Relaxed crystal structures

BaSrHg2O4 (C2/m), relaxed in r2SCAN+rVV10:
{"group": "C2/m", "cell": {"a": 13.009, "b": 3.924, "c": 6.862, "beta": 99.97}, "sites": [["Sr", "2a", 0, 0, 0], ["Ba", "2d", 0, 0.5, 0.5], ["Hg", "4i", 0.2522, 0, 0.7693], ["O", "4i", 0.0991, 0, 0.717], ["O", "4i", 0.4053, 0, 0.8161]]}

Ba2MgHgO4 (P4/mmm), relaxed in r2SCAN+rVV10:
{"group": "P4/mmm", "cell": {"a": 4.028, "c": 8.884}, "sites": [["Hg", "1a", 0, 0, 0], ["Mg", "1b", 0, 0, 0.5], ["Ba", "2h", 0.5, 0.5, 0.3022], ["O", "2e", 0, 0.5, 0.5], ["O", "2g", 0, 0, 0.2214]]}

BaMgHg2O4 (I4/mcm), relaxed in r2SCAN+rVV10:
{"group": "I4/mcm", "cell": {"a": 6.805, "c": 12.435}, "sites": [["Ba", "4a", 0, 0, 0.25], ["Mg", "4b", 0, 0.5, 0.25], ["Hg", "8h", 0.1624, 0.6624, 0], ["O", "16l", 0.1663, 0.6663, 0.1578]]}

SrHgO2 (P63/mmc), relaxed in r2SCAN+rVV10:
{"group": "P6_3/mmc", "cell": {"a": 3.801, "c": 12.699}, "sites": [["Sr", "2a", 0, 0, 0], ["Hg", "2c", "1/3", "2/3", 0.25], ["O", "4f", "1/3", "2/3", 0.0955]]}

BaHgO2 (P63/mmc), relaxed in r2SCAN+rVV10:
{"group": "P6_3/mmc", "cell": {"a": 4.086, "c": 12.935}, "sites": [["Ba", "2a", 0, 0, 0], ["Hg", "2c", "1/3", "2/3", 0.25], ["O", "4f", "1/3", "2/3", 0.0984]]}
